Relaxed surfaces of NiFeV4O12 (P2/m)

Miller indices refer to the conventional cell with roughly a = 9.2 Å, b = 3.5 Å, c = 6.6 Å, beta = 111.5°. A slab's termination, or an adsorbate's site, needn't be the most stable one. Unless it was free, the lattice is the bulk crystal's, which may come from another functional.

A (111) slab (5 Fe, 5 Ni, 60 O and 20 V atoms, net moment 30 μB), relaxed in r2SCAN with the first 26 atoms held:
90
Lattice="7.5185 0 0 -1.3575 9.8213 0 0 0 26.7879" pbc="T T F"
O 2.694 0.262 11.325
O -0.209 3.605 11.393
O 2.029 5.205 11.35
O -0.917 8.502 11.369
O 5.414 4.069 12.714
O 2.467 7.365 12.733
O 4.706 8.966 12.69
O 0.445 1.405 12.797
O 3.16 2.487 12.758
O -0.239 6.301 12.786
V 7.088 2.821 13.03
V 6.399 7.692 13.003
Fe 2.145 0.667 13.394
Ni 1.466 5.578 13.394
V 4.051 3.464 13.785
V 3.362 8.336 13.758
O 3.171 4.855 14.002
O -0.229 8.669 14.03
O 2.486 9.751 13.991
O 5.744 2.19 14.098
O 0.464 3.791 14.055
O 5.036 7.087 14.074
O 3.849 2.654 15.419
O 0.902 5.951 15.438
O 3.141 7.551 15.395
O 1.595 1.072 15.463
O 1.772 1.396 6.833
O 1.154 6.38 6.891
O 3.601 4.413 7.061
O 2.865 9.278 7.082
O 6.301 4.886 7.287
O 5.576 9.724 7.306
V 3.201 0.653 7.614
V 2.549 5.59 7.648
V 0.346 1.038 8.01
Fe 5.14 3.435 7.999
Ni 4.446 8.307 8.041
O 6.896 2.409 8.104
V -0.295 6 8.057
O 6.252 7.335 8.211
O 4.092 1.786 8.529
O 3.431 6.674 8.613
O 1.411 4.784 8.68
O 0.681 9.709 8.668
O 0.107 0.476 9.848
O -0.516 5.383 9.873
O 4.754 3.889 9.989
O 4.039 8.755 10
O 2.004 2.769 10.179
O 1.319 7.669 10.157
V 1.142 4.188 10.383
V 0.451 9.06 10.352
Fe 3.731 2.067 10.67
Ni 3.045 6.988 10.681
V 5.661 4.874 11.021
V 4.967 9.752 10.99
O 5.435 1.34 11.224
O 4.773 6.257 11.228
O 5.677 4.899 15.559
O 5.015 9.816 15.564
V 5.483 1.404 15.797
V 4.789 6.282 15.767
Ni -0.113 4.168 16.107
Fe -0.799 9.089 16.118
V 2.48 2.096 16.436
V 1.789 6.968 16.405
O 1.613 3.487 16.631
O 0.928 8.387 16.609
O 6.411 2.401 16.788
O 5.696 7.267 16.799
O 4.182 0.859 16.94
O 3.447 5.773 16.915
O 2.251 1.447 18.12
O 1.521 6.372 18.108
O -0.5 4.482 18.175
O -1.161 9.37 18.259
O 4.198 3.821 18.577
Ni 6.004 2.849 18.747
V 3.227 5.156 18.731
O 3.554 8.747 18.684
V 3.943 0.297 18.778
Fe 5.31 7.721 18.789
V 0.383 5.566 19.14
V 1.088 0.682 19.174
O 4.874 1.432 19.482
O 4.149 6.27 19.501
O 0.066 1.878 19.706
O -0.669 6.743 19.726
O 1.778 4.776 19.897
O 1.159 9.76 19.955

A (001) slab (2 Fe, 2 Ni, 24 O and 8 V atoms, net moment 12 μB), relaxed in r2SCAN:
36
Lattice="3.4303 0 0 0 9.3024 0 0 0 26.3097" pbc="T T F"
O 0 4.122 7.219
O 1.715 8.838 7.177
V 0 9.068 7.848
V 1.715 4.358 7.88
O 0 1.3 8.4
O 1.715 5.924 8.392
O 0 8.089 9.218
O 1.715 3.411 9.26
Ni 0 2.368 10.014
Fe 1.715 7.035 10
O 1.715 1.274 10.717
O 0 5.898 10.726
O 0 3.397 11.662
O 1.715 8.055 11.653
V 1.715 0.37 12.118
V 0 4.988 12.129
O 0 0.521 12.737
O 1.715 5.165 12.762
O 1.715 1.921 13.547
O 0 6.566 13.573
V 0 2.098 14.181
V 1.715 6.717 14.192
O 0 3.69 14.648
O 1.715 8.333 14.657
O 0 1.189 15.583
O 1.715 5.812 15.593
Fe 1.715 0.051 16.31
Ni 0 4.719 16.296
O 1.715 3.676 17.049
O 0 8.3 17.091
O 1.715 1.162 17.918
O 0 5.786 17.909
V 1.715 2.729 18.43
V 0 7.321 18.461
O 0 2.965 19.091
O 1.715 7.55 19.132

A (201) slab (4 Fe, 4 Ni, 48 O and 16 V atoms, net moment 24 μB), relaxed in r2SCAN:
72
Lattice="3.4303 0 0 0 18.8009 0 0 0 27.5533" pbc="T T F"
O 1.715 18.627 7.197
O 0 8.925 7.498
V 1.715 0.004 8.752
O 0 4.261 8.816
O 1.715 13.691 8.759
O 1.715 2.191 8.923
O 0 11.635 8.941
V 0 9.383 9.001
O 0 0.549 9.214
O 1.715 10.036 9.31
V 0 2.701 9.388
V 1.715 12.117 9.399
O 1.715 17.164 9.409
Ni 0 6.014 9.584
Fe 1.715 15.347 9.704
O 0 7.905 9.922
O 1.715 5.652 10.577
O 0 15.039 10.609
O 0 2.872 11.065
O 1.715 12.354 11.063
O 0 10.124 11.637
O 1.715 0.703 11.697
O 1.715 8.021 12.049
O 0 17.485 12.042
V 1.715 5.899 12.276
V 0 8.596 12.259
Ni 0 11.934 12.295
Fe 1.715 2.515 12.363
V 0 15.316 12.407
O 1.715 15.876 12.357
V 1.715 17.998 12.399
O 0 6.404 12.464
O 1.715 4.345 12.994
O 0 13.743 13.074
O 1.715 11.461 13.491
O 0 2.066 13.6
O 0 8.785 13.953
O 1.715 18.191 14.062
O 0 15.909 14.479
O 1.715 6.506 14.559
O 0 4.447 15.089
V 0 14.336 15.147
Fe 1.715 8.335 15.19
V 1.715 11.654 15.154
O 1.715 13.776 15.196
V 0 2.255 15.295
V 1.715 4.951 15.277
Ni 0 17.718 15.258
O 1.715 2.829 15.504
O 0 12.167 15.511
O 0 0.727 15.916
O 1.715 10.148 15.857
O 0 7.979 16.489
O 1.715 17.298 16.491
O 0 14.612 16.944
O 1.715 5.199 16.976
O 0 2.945 17.632
Fe 1.715 14.305 17.849
Ni 0 4.837 17.969
O 1.715 12.487 18.144
O 1.715 0.814 18.243
V 0 8.15 18.165
V 1.715 17.535 18.155
O 0 10.302 18.34
V 0 1.468 18.553
O 1.715 8.66 18.63
O 0 18.016 18.612
O 0 6.59 18.737
V 1.715 10.847 18.801
O 1.715 15.961 18.795
O 0 1.926 20.056
O 1.715 11.025 20.357

A (110) slab (4 Fe, 4 Ni, 48 O and 16 V atoms, net moment 24 μB), relaxed in r2SCAN:
72
Lattice="6.6904 0 0 -3.2844 9.3549 0 0 0 26.3887" pbc="T T F"
O 2.902 1.181 7.362
O 1.384 5.924 7.442
O 0.197 0.38 7.548
O -1.337 5.248 7.675
V 1.199 1.63 7.881
O 0.222 3.036 7.882
V -0.316 6.493 7.982
O -1.286 7.881 8.136
O 3.126 3.951 8.375
O 1.411 8.571 8.436
Fe 5.067 3.465 8.518
Ni 3.405 8.117 8.622
V 3.644 0.43 8.85
V 2.112 5.178 8.893
O 4.652 1.668 9.441
O 1.728 1.362 9.507
O 3.12 6.371 9.544
O 0.227 6.114 9.592
O -1.381 4.017 10.49
O 1.515 4.359 10.51
O 3.627 8.67 10.575
O -0.191 9.085 10.555
V 1.217 0.566 11.092
V -0.422 5.279 11.078
O 0.213 1.831 11.556
Fe 4.989 2.159 11.568
O -1.439 6.485 11.569
Ni 3.347 6.856 11.637
O 3.09 2.503 11.718
O 1.435 7.2 11.748
V 2.116 3.82 12.118
V 0.461 8.487 12.149
O 0.28 4.647 12.596
O 3.134 5.037 12.642
O -1.394 9.324 12.631
O 4.778 0.34 12.657
O 5.319 2.726 13.732
O 3.678 7.383 13.747
O 1.516 3.097 13.758
O -0.159 7.773 13.793
V -0.34 3.934 14.24
V -1.994 8.601 14.271
O -1.313 5.221 14.641
O 0.316 0.563 14.671
Fe 5.107 0.906 14.821
O 3.193 1.235 14.833
Ni 3.465 5.564 14.752
O 1.56 5.936 14.82
V 2.189 2.499 15.297
V 0.544 7.141 15.311
O 0.313 3.335 15.833
O 3.185 3.751 15.814
O -1.394 8.062 15.879
O 1.503 8.404 15.899
O 3.692 6.049 16.845
O -0.105 6.307 16.796
O 5.445 1.398 16.947
O 1.678 1.703 16.881
V -0.238 2.635 17.538
V -1.99 7.242 17.496
Ni 3.407 4.304 17.767
Fe 1.745 8.955 17.871
O -1.289 3.85 17.953
O 3.686 8.47 18.014
O 1.408 4.54 18.252
V 0.438 5.927 18.406
O 3.184 0.03 18.507
V 2.207 1.436 18.508
O 1.458 7.172 18.714
O 3.209 2.686 18.84
O -1.262 6.497 18.947
O 0.504 1.885 19.027

A (11-1) slab (5 Fe, 5 Ni, 60 O and 20 V atoms, net moment 30 μB), relaxed in r2SCAN with the first 28 atoms held:
90
Lattice="7.5185 0 0 -4.4877 8.841 0 0 0 29.5847" pbc="T T F"
O 2.683 1.273 12.366
O 0.445 5.712 12.366
O 0.44 2.683 12.904
O -1.774 7.129 12.915
Ni 4.388 1.073 13.29
Fe 2.145 5.494 13.29
O -1.455 3.858 13.665
O -3.67 8.304 13.676
O 6.093 0.873 14.214
O 3.844 5.276 14.214
O 3.825 2.619 14.678
V 0.238 3.043 14.692
O 1.595 7.08 14.679
V -1.996 7.51 14.689
O 3.387 0.064 14.906
V 4.72 4.013 14.896
O 1.129 4.443 14.906
V 2.486 8.481 14.892
O 1.118 1.809 15.371
O -1.12 6.248 15.371
O -1.125 3.219 15.909
O -3.34 7.665 15.92
Ni 2.823 1.61 16.295
Fe 0.579 6.03 16.295
O 6.772 0 16.681
O 4.498 4.395 16.67
O 4.528 1.41 17.218
O 2.279 5.812 17.219
O 1.348 1.895 7.585
O -0.221 6.654 7.582
O 3.996 2.395 7.739
Ni 0.314 0.25 8.001
O -2.346 8.463 7.98
O -0.279 4.017 8.125
V 3.055 1.396 8.513
O 2.213 7.633 8.496
V 1.18 6.347 8.637
V 0.372 2.76 8.838
O -2.629 5.957 8.815
V -1.519 7.147 8.798
O 6.69 1.475 8.955
O 2.17 5.015 9.048
O 4.136 0.343 9.36
O 2.187 2.285 9.871
O 0.048 6.595 9.977
Fe 3.692 5.071 10.272
Ni 5.791 0.57 10.417
O 0.159 3.256 10.678
O -2.037 7.618 10.655
O 0.157 0.265 11.158
O -2.12 4.657 11.154
O 5.383 2.058 11.7
V 1.832 2.539 11.669
O 3.166 6.518 11.66
V -0.425 7.002 11.738
V -3.411 7.912 11.844
V -1.202 3.448 11.87
O 2.69 3.947 11.943
O 0.467 8.388 12.011
O 2.263 3.155 17.646
O 0.064 7.601 17.633
V -1.412 3.553 17.739
V -3.596 8.075 17.733
V 5.43 0.179 17.888
O 1.793 0.634 17.909
V 3.169 4.54 17.859
O -0.426 4.928 17.869
O -0.546 2.284 18.35
O -2.641 6.876 18.471
O 2.564 8.227 18.923
O 4.79 3.873 19.004
Fe -0.862 6.482 19.09
Ni 1.296 2.156 19.223
O 2.841 5.101 19.596
O 5.072 0.461 19.703
O 3.057 2.182 20.211
O 0.688 3.753 20.253
O 0.432 6.416 20.512
O 0.442 1.134 20.663
V 1.498 5.072 20.732
V 2.32 8.82 20.791
V 4.154 4.133 20.89
V 4.119 1.123 21.065
O -2.311 5.434 21.178
Fe -2.529 7.287 21.468
O 3.137 7.467 21.474
O -1.418 8.772 21.65
O 4.792 2.833 21.752
O 2.716 4.558 21.946
O 5.683 0.52 22

A (210) slab (5 Fe, 5 Ni, 60 O and 20 V atoms, net moment 30 μB), relaxed in r2SCAN with the first 32 atoms held:
90
Lattice="6.6904 0 0 -3.2844 11.0822 0 0 0 28.9212" pbc="T T F"
O 1.524 2.61 12.125
V 0.5 8.164 12.135
Fe 5.048 0.232 12.435
O 3.139 0.528 12.668
V -0.379 3.382 12.734
O -1.402 8.936 12.744
O 1.502 9.218 12.966
O 3.652 6.776 13.225
V 2.154 1.598 13.511
O -0.152 7.071 13.457
O 5.322 4.43 13.559
Ni 3.406 4.711 13.781
O 1.49 4.993 14.004
O 0.273 2.352 14.105
V -2.032 7.825 14.052
O 3.16 2.647 14.338
O 5.311 0.205 14.597
O 1.524 0.486 14.819
V 0.5 6.041 14.829
O 3.673 8.895 14.895
Fe 1.764 9.191 15.128
V 6.312 1.259 15.428
O -1.402 6.813 15.438
O -0.146 9.487 15.362
O 1.502 7.094 15.66
O 3.652 4.653 15.919
O -0.152 4.947 16.151
V -1.13 10.557 16.205
O 5.322 2.306 16.253
Ni 3.406 2.588 16.475
V 4.658 5.701 16.746
O 0.273 0.228 16.799
O 2.002 5.725 6.744
O -2.879 10.274 7.985
O 2.922 0.425 8.062
V 1.787 5.872 8.304
O 1.262 9.351 8.544
V 1.201 0.523 8.551
O 0.16 6.449 8.696
Ni 3.042 8.706 8.717
O 0.127 1.821 8.839
O 3.04 6.841 9.052
O 1.619 4.375 9.251
O 5.25 4.221 9.354
V 0.384 10.451 9.4
Fe 5.177 2.267 9.796
V -0.505 5.413 10.017
O 1.749 0.001 10.126
O 3.26 2.554 10.108
O 4.797 0.269 10.273
O 3.587 8.84 10.62
V 2.223 3.652 10.796
O -0.185 9.252 10.754
O -1.455 6.485 10.853
Ni 3.35 6.763 11.103
O 1.453 7.098 11.319
O 0.29 4.461 11.387
V -2.076 9.906 11.421
O 3.15 4.762 11.644
O 5.362 2.289 11.882
O -3.03 11.004 12.265
O 1.502 2.878 16.642
O 3.115 0.572 17.033
O 2.043 9.146 17.275
V 0.536 3.956 17.451
O -1.786 9.454 17.542
O 3.703 6.764 17.617
Fe 1.807 7.135 17.841
O 5.318 4.61 18.115
O -0.055 7.455 18.139
V 2.98 10.254 18.121
O 1.546 5.023 18.308
O 3.638 2.534 18.648
O 5.223 0.245 18.795
O -0.004 2.82 18.791
V -1.029 8.557 18.963
Ni 3.329 0.589 19.077
V 4.82 3.394 19.489
O -0.1 9.756 19.582
O 3.606 9.474 19.656
O 1.595 0.981 20.019
O 2.198 6.994 20.054
Fe 2.211 5.12 20.163
O -1.615 7.5 20.326
V 0.575 2.264 20.351
O 4.018 4.543 20.386
V 3.448 8.054 20.712
O 5.539 2.321 20.826
O 1.382 3.608 20.954
O 3.265 8.332 22.256

A (011) slab (4 Fe, 4 Ni, 48 O and 16 V atoms, net moment 24 μB), relaxed in r2SCAN with the first 27 atoms held:
72
Lattice="7.5185 0 0 -2.9226 8.8314 0 0 0 26.9626" pbc="T T F"
O 0.445 3.64 11.183
V 4.051 5.903 11.492
O 0.464 6.297 11.65
O 6.064 1.455 11.774
Fe 2.145 3.121 11.977
O 5.744 4.786 12.181
O 0.902 8.776 12.305
V 0.238 0.339 12.462
O -1.804 7.78 12.681
O 3.844 2.601 12.772
V 4.72 1.183 12.983
O 1.129 1.583 13.14
O 3.849 5.633 13.296
Ni -0.099 7.278 13.481
O 6.394 0.091 13.666
O 1.595 4.14 13.823
V 5.523 4.541 13.979
O 6.399 3.122 14.191
O 1.606 6.776 14.282
V 2.486 5.385 14.501
O -1.101 5.779 14.658
O 4.498 0.937 14.782
Fe 0.579 2.603 14.985
O 4.179 4.268 15.189
O -0.663 8.258 15.313
V 3.269 8.652 15.47
O 2.279 2.084 15.78
O -0.217 6.113 7.006
O 2.173 4.356 7.778
O 4.912 4.703 7.794
O 4.889 7.317 7.815
V 1.14 5.655 8.026
V -1.69 6.009 8.216
Ni 3.469 8.306 8.432
O 0.042 1.214 8.459
O 2.039 6.93 8.678
Fe 3.651 3.744 8.988
O -0.063 5.211 9.223
V 1.629 0.854 9.32
O -0.387 8.286 9.417
O 5.16 0.456 9.513
O 2.629 2.202 9.587
O 5.501 3.03 9.663
V 6.32 1.614 9.93
O 5.406 5.991 10.17
Ni 1.315 7.819 10.493
O 0.534 0.756 10.727
O 3.148 4.627 10.808
V -0.454 5.052 11.012
O 3.173 7.283 11.239
O 4.156 7.282 15.59
V 3.175 0.665 15.963
O 7.141 1.128 16.112
O 2.336 5.242 16.291
Ni -1.629 6.736 16.399
O 1.95 8.444 16.73
V 4.048 4.065 17.145
O 0.105 6.356 17.188
O 5.049 2.647 17.409
O 0.265 3.755 17.416
O 5.023 5.336 17.478
V 1.221 5.188 17.648
O 2.934 0.561 17.777
Fe -0.709 2.177 17.769
O -2.178 7.893 17.878
O 2.818 4.012 18.3
V 1.3 8.038 18.649
V 1.536 0.121 18.815
O 1.831 6.382 18.934
O 0.455 1.427 19.085
O 5.296 0.115 19.355
O -0.189 8.125 19.806

A (11-1) slab (5 Fe, 5 Ni, 60 O and 20 V atoms, net moment 30 μB), relaxed in r2SCAN with the first 38 atoms held:
90
Lattice="7.5185 0 0 -4.4877 8.841 0 0 0 31.8179" pbc="T T F"
Ni 4.388 1.073 12.904
Fe 2.145 5.494 12.904
O -1.455 3.858 13.279
O -3.67 8.304 13.29
O 6.093 0.873 13.828
O 3.844 5.276 13.828
O 3.825 2.619 14.292
V 0.238 3.043 14.306
O 1.595 7.08 14.293
V -1.996 7.51 14.303
O 3.387 0.064 14.521
V 4.72 4.013 14.51
O 1.129 4.443 14.52
V 2.486 8.481 14.507
O 1.118 1.809 14.985
O -1.12 6.248 14.985
O -1.125 3.219 15.523
O -3.34 7.665 15.534
Ni 2.823 1.61 15.909
Fe 0.579 6.03 15.909
O 6.772 0 16.295
O 4.498 4.395 16.284
O 4.528 1.41 16.833
O 2.279 5.812 16.833
O 2.26 3.155 17.297
V -1.327 3.579 17.311
O 0.03 7.617 17.298
V -3.561 8.047 17.308
V 5.409 0.177 17.512
O 1.822 0.601 17.525
V 3.155 4.55 17.515
O -0.436 4.98 17.525
O -0.447 2.346 17.99
O -2.685 6.785 17.99
O 4.828 3.756 18.528
O 2.614 8.202 18.539
Ni 1.258 2.146 18.914
Fe -0.986 6.567 18.914
O -0.191 6.657 7.253
O -2.513 8.063 7.687
V 1.112 6.69 8.401
V -1.711 6.889 8.385
O -2.675 5.525 8.456
O 2.249 5.464 8.643
O 1.614 8.234 8.811
O -0.084 6.404 9.661
Fe 3.64 5.081 9.945
O 0.085 3.055 10.223
O -2.031 7.557 10.245
Ni 6.044 0.513 10.323
O 0.372 0.428 10.797
O -2.128 4.623 10.838
O 2.631 3.857 11.082
V 1.658 2.438 11.201
O 3.17 6.591 11.28
O 5.406 1.99 11.381
V -1.139 3.404 11.426
V -0.432 6.894 11.367
V -3.324 7.939 11.468
O 0.465 8.301 11.6
O 2.672 1.206 11.789
O 0.421 5.618 12.055
O 0.497 2.713 12.549
O -1.803 7.095 12.541
O 5.15 0.506 19.268
O 2.961 4.965 19.277
O 0.738 6.443 19.763
O 2.974 2.013 20.029
O 0.694 3.759 20.218
O 0.241 1.23 20.437
V 4.483 4.121 20.35
V 2.298 8.656 20.392
V 1.591 5.166 20.451
O -2.011 5.469 20.538
V 3.989 0.781 20.617
O -1.472 8.203 20.736
O 5.275 2.791 21.021
O 3.287 7.437 20.98
Ni -0.397 2.706 21.495
O 5.561 0.164 21.595
O 3.19 4.504 21.573
Fe -2.481 6.979 21.873
O 1.243 5.657 22.157
O -0.455 3.826 23.007
O -1.09 6.596 23.175
V 2.87 5.171 23.433
V 0.047 5.37 23.417
O 3.834 6.535 23.362
O 3.672 3.997 24.13
O 1.35 5.403 24.565
